Relaxed structures: Cmc21 Rb2Se3(110) on Cmcm La3TaO7(110)

1 cell of Rb2Se3(110) on 1 of La3TaO7(110), with [1-10] along [1-10]; the film is strained by +1.0% and −1.7% in the plane and +0.3% along its normal. The learned potential PET-MAD placed the film on the substrate, for up to three pairs of terminations. DFT then relaxed up to 6 Å on each side of the interface, with the rest of the substrate held and the rest of the film rigid, and the same atoms of each slab alone.

The interface (18 La, 42 O, 16 Rb, 24 Se and 6 Ta atoms), relaxed in r2SCAN+rVV10:
106
Lattice="6.7355 0 0 0 7.7489 0 0 0 57.6" pbc="T T F"
La 0.929 7.46 6.846
O 6.369 5.897 7.134
O 6.348 1.553 7.336
La 4.2 2.221 7.379
O 3.185 0.122 7.646
O 2.893 4.067 7.715
La 5.823 5.717 9.319
O 1.021 7.399 9.266
O 2.501 1.979 9.387
O 4.817 3.411 9.439
Ta 2.958 0.047 9.647
Ta 2.781 3.961 9.609
La 6.725 1.91 9.727
O 0.909 4.203 9.844
O 4.858 0.313 9.916
O 3.28 5.848 9.939
O 2.607 0.252 11.565
O 2.892 3.675 11.618
O 6.103 5.85 11.717
O 6.365 1.937 12.064
La 1.692 5.812 12.259
La 5.055 0 12.715
La 5.055 3.875 12.715
La 1.682 1.937 13.171
O 3.745 5.812 13.366
O 3.96 1.937 13.685
O 0.796 4.141 13.9
O 0.796 7.482 13.9
O 0.15 1.937 15.431
O 5.224 4.141 15.455
O 5.224 7.482 15.455
La 3.366 5.812 15.67
Ta 0.423 0 15.836
Ta 0.423 3.875 15.836
La 4.216 1.937 16.003
O 2.358 0.267 16.217
O 2.358 3.608 16.217
O 0.696 5.812 16.241
O 0.05 0.267 17.773
O 0.05 3.608 17.773
O 3.622 5.812 17.988
O 3.837 1.937 18.307
La 5.9 5.812 18.502
La 2.527 0 18.958
La 2.527 3.875 18.958
La 5.89 1.937 19.414
O 1.178 5.761 19.661
O 1.452 2.037 20.009
O 4.857 7.514 20.019
O 4.925 4.155 20.135
O 2.646 7.467 21.548
O 4.293 1.992 21.654
La 0.821 5.913 21.934
Ta 4.628 0.018 21.998
Ta 4.674 3.848 22.04
O 6.517 0.406 22.13
O 2.762 4.291 22.074
La 1.748 1.888 22.413
O 6.604 3.632 22.428
O 5.012 5.861 22.392
O 3.935 0.176 23.79
O 4.499 3.76 24.068
La 3.384 5.771 24.318
O 1.131 5.709 24.38
O 1.246 2.217 24.675
La 6.656 3.829 24.947
Rb 1.155 0.104 26.202
Se 5.036 6.24 26.854
Se 3.171 5.15 27.882
Rb 4.096 1.717 28.132
Se 0.732 2.789 28.433
Se 2.434 6.68 29.532
Rb 5.908 5.546 29.861
Se 0.118 1.358 30.238
Se 5.393 2.675 31.595
Rb 2.058 3.86 31.728
Rb 3.445 7.735 32.72
Se 0.106 6.542 32.852
Se 5.31 5.164 34.062
Rb 6.31 1.705 34.777
Se 2.986 2.657 34.915
Se 4.637 6.547 35.887
Rb 1.319 5.578 36.025
Se 2.314 1.288 36.752
Se 0.779 2.675 37.948
Rb 4.179 3.86 38.081
Rb 5.566 7.735 39.073
Se 2.228 6.542 39.205
Se 0.696 5.164 40.415
Rb 1.696 1.705 41.13
Se 5.108 2.657 41.268
Se 0.023 6.547 42.24
Rb 3.44 5.578 42.378
Se 4.436 1.288 43.105
Se 2.901 2.675 44.301
Rb 6.301 3.86 44.434
Rb 0.953 7.735 45.426
Se 4.349 6.542 45.558
Se 2.804 5.174 46.781
Rb 3.801 1.727 47.523
Se 0.477 2.709 47.558
Se 2.194 6.544 48.639
Rb 5.597 5.7 48.716
Se 6.54 1.441 49.459
Rb 1.957 3.696 50.667
Se 5.304 2.946 50.802

The strained slab of Cmc21 Rb2Se3(110) alone (16 Rb and 24 Se atoms), relaxed in r2SCAN+rVV10:
40
Lattice="6.7355 0 0 0 7.7489 0 0 0 38.4" pbc="T T F"
Se 4.436 6.818 6.976
Rb 1.05 7.579 7.099
Se 3.188 5.325 8.321
Rb 4.144 1.83 9.058
Se 0.806 2.667 9.139
Rb 5.933 5.609 10.243
Se 2.517 6.594 10.222
Se 0.19 1.303 11.002
Se 5.381 2.678 12.217
Rb 2.045 3.863 12.35
Rb 3.432 7.737 13.343
Se 0.094 6.544 13.475
Se 5.298 5.166 14.685
Rb 6.298 1.707 15.399
Se 2.974 2.659 15.537
Se 4.624 6.549 16.51
Rb 1.306 5.581 16.648
Se 2.302 1.29 17.375
Se 0.767 2.678 18.57
Rb 4.167 3.863 18.703
Rb 5.554 7.737 19.696
Se 2.215 6.544 19.828
Se 0.684 5.166 21.037
Rb 1.684 1.707 21.752
Se 5.096 2.659 21.89
Se 0.011 6.549 22.863
Rb 3.428 5.581 23
Se 4.424 1.29 23.727
Se 2.889 2.678 24.923
Rb 6.289 3.863 25.056
Rb 0.94 7.737 26.048
Se 4.337 6.544 26.18
Se 2.792 5.176 27.403
Rb 3.789 1.729 28.145
Se 0.464 2.712 28.18
Rb 5.585 5.702 29.338
Se 2.182 6.546 29.262
Se 6.528 1.443 30.081
Rb 1.945 3.698 31.289
Se 5.292 2.948 31.424

The interface (18 La, 42 O, 16 Rb, 24 Se and 6 Ta atoms), relaxed in r2SCAN+rVV10:
106
Lattice="6.7355 0 0 0 7.7489 0 0 0 60.48" pbc="T T F"
O 2.303 1.428 7.877
La 1.176 0.002 8.885
La 4.007 2.03 9.137
O 6.221 1.352 9.517
O 3.35 7.594 9.92
O 3.652 4.165 10.028
O 2.603 1.977 11.351
O 1.033 7.422 11.381
O 1.021 4.251 11.546
La 5.808 5.769 11.571
Ta 2.973 0.011 11.826
La 6.647 1.972 11.835
Ta 2.922 3.9 11.776
O 4.886 0.261 12.223
O 3.245 5.852 12.221
O 4.926 3.628 12.285
O 2.577 0.291 13.728
O 2.667 3.633 13.751
O 6.131 5.842 13.777
O 6.365 1.937 14.191
La 1.692 5.812 14.385
La 5.055 0 14.842
La 5.055 3.875 14.842
La 1.682 1.937 15.298
O 3.745 5.812 15.492
O 3.96 1.937 15.812
O 0.796 4.141 16.027
O 0.796 7.482 16.027
O 0.15 1.937 17.558
O 5.224 4.141 17.582
O 5.224 7.482 17.582
La 3.366 5.812 17.797
Ta 0.423 0 17.963
Ta 0.423 3.875 17.963
La 4.216 1.937 18.129
O 2.358 0.267 18.344
O 2.358 3.608 18.344
O 0.696 5.812 18.368
O 0.05 0.267 19.899
O 0.05 3.608 19.899
O 3.622 5.812 20.115
O 3.837 1.937 20.434
La 5.9 5.812 20.629
La 2.527 0 21.085
La 2.527 3.875 21.085
La 5.89 1.937 21.541
O 1.179 5.779 21.799
O 1.453 1.966 22.14
O 5.015 4.172 22.231
O 4.892 7.503 22.189
O 2.651 7.512 23.61
O 4.345 1.978 23.746
O 2.71 4.117 23.728
Ta 4.647 0.012 24.149
Ta 4.607 3.89 24.134
La 0.945 5.852 24.101
O 6.541 0.373 24.336
La 1.761 1.868 24.34
O 6.573 3.565 24.552
O 4.973 5.859 24.625
O 3.837 0.297 25.902
O 4.285 3.722 26.065
O 1.508 5.24 26.369
La 3.622 5.932 26.919
La 6.587 3.862 27.014
Rb 3.51 2.05 28.092
O 5.378 5.196 28.164
Se 0.305 0.997 28.343
Se 5.387 7.51 29.531
Se 2.061 4.864 29.809
Rb 5.584 4.302 30.679
Se 4.653 1.145 31.365
Rb 1.351 0.231 31.47
Se 2.169 3.793 31.936
Se 0.828 5.11 33.433
Rb 4.229 6.295 33.566
Rb 5.616 2.421 34.558
Se 2.277 1.228 34.69
Se 0.746 7.599 35.9
Rb 1.745 4.14 36.615
Se 5.157 5.092 36.753
Se 0.072 1.233 37.725
Rb 3.49 0.264 37.863
Se 4.485 3.723 38.59
Se 2.95 5.11 39.786
Rb 6.35 6.295 39.919
Rb 1.002 2.421 40.911
Se 4.399 1.228 41.043
Se 2.867 7.599 42.253
Rb 3.867 4.14 42.968
Se 0.543 5.092 43.105
Se 2.194 1.233 44.078
Rb 5.611 0.264 44.216
Se 6.607 3.723 44.943
Se 5.072 5.11 46.138
Rb 1.736 6.295 46.271
Rb 3.123 2.421 47.264
Se 6.52 1.228 47.396
Se 4.975 7.609 48.619
Rb 5.972 4.162 49.361
Se 2.647 5.144 49.396
Se 4.365 1.23 50.477
Rb 1.033 0.386 50.554
Se 1.976 3.876 51.297
Rb 4.128 6.131 52.505
Se 0.74 5.381 52.639

The interface (18 La, 42 O, 16 Rb, 24 Se and 6 Ta atoms), relaxed in r2SCAN+rVV10:
106
Lattice="6.7355 0 0 0 7.7489 0 0 0 60.48" pbc="T T F"
O 2.215 6.614 7.511
La 3.994 5.746 8.439
La 1.134 7.738 8.924
O 6.074 6.452 9.15
O 3.242 7.333 9.968
O 3.622 4.261 10.065
O 0.943 7.537 11.437
O 2.471 1.951 11.465
O 0.991 4.189 11.611
La 5.865 5.791 11.555
Ta 2.91 3.84 11.821
Ta 2.94 0.029 11.862
La 6.596 2.006 11.996
O 4.851 0.316 12.198
O 4.888 3.607 12.338
O 3.149 5.845 12.289
O 2.59 0.274 13.781
O 2.652 3.614 13.796
O 6.13 5.863 13.863
O 6.365 1.937 14.24
La 1.692 5.812 14.435
La 5.055 0 14.891
La 5.055 3.875 14.891
La 1.682 1.937 15.347
O 3.745 5.812 15.542
O 3.96 1.937 15.861
O 0.796 4.141 16.076
O 0.796 7.482 16.076
O 0.15 1.937 17.608
O 5.224 4.141 17.631
O 5.224 7.482 17.631
La 3.366 5.812 17.846
Ta 0.423 0 18.013
Ta 0.423 3.875 18.013
La 4.216 1.937 18.179
O 2.358 0.267 18.393
O 2.358 3.608 18.393
O 0.696 5.812 18.417
O 0.05 0.267 19.949
O 0.05 3.608 19.949
O 3.622 5.812 20.164
O 3.837 1.937 20.483
La 5.9 5.812 20.678
La 2.527 0 21.134
La 2.527 3.875 21.134
La 5.89 1.937 21.59
O 1.148 5.788 21.911
O 1.462 1.986 22.132
O 4.948 4.142 22.248
O 4.904 7.482 22.228
O 2.684 7.475 23.669
O 4.378 1.961 23.766
O 2.731 4.189 23.901
La 0.98 5.887 24.107
Ta 4.639 3.887 24.173
Ta 4.665 7.706 24.189
O 6.562 0.343 24.375
La 1.772 1.895 24.44
O 6.633 3.623 24.526
O 5.069 5.823 24.614
O 3.889 0.329 25.956
O 4.406 3.483 26.099
O 1.73 2.666 26.777
La 6.583 3.769 27.007
Rb 3.712 5.762 27.476
La 3.626 1.792 27.673
Se 0.574 6.572 28.327
O 5.586 2.53 28.441
Se 5.637 7.506 29.799
Rb 6.58 2.887 30.818
Se 3.282 1.837 30.931
Se 4.963 5.819 31.328
Rb 1.62 6.643 31.715
Se 2.568 3.211 32.726
Se 1.014 1.774 33.815
Rb 4.414 0.589 33.948
Rb 5.801 4.464 34.94
Se 2.462 5.657 35.072
Se 0.931 7.035 36.282
Rb 1.93 2.745 36.997
Se 5.342 1.793 37.135
Se 0.257 5.652 38.107
Rb 3.675 6.62 38.245
Se 4.67 3.162 38.972
Se 3.135 1.774 40.168
Rb 6.535 0.589 40.301
Rb 1.187 4.464 41.293
Se 4.584 5.657 41.425
Se 3.052 7.035 42.635
Rb 4.052 2.745 43.35
Se 0.728 1.793 43.488
Se 2.379 5.652 44.46
Rb 5.796 6.62 44.598
Se 0.057 3.162 45.325
Se 5.257 1.774 46.521
Rb 1.922 0.589 46.653
Rb 3.309 4.464 47.646
Se 6.705 5.657 47.778
Se 5.16 7.025 49.001
Rb 6.157 2.723 49.743
Se 2.833 1.74 49.778
Se 4.55 5.655 50.859
Rb 1.218 6.499 50.936
Se 2.161 3.009 51.679
Rb 4.313 0.754 52.887
Se 0.925 1.504 53.021
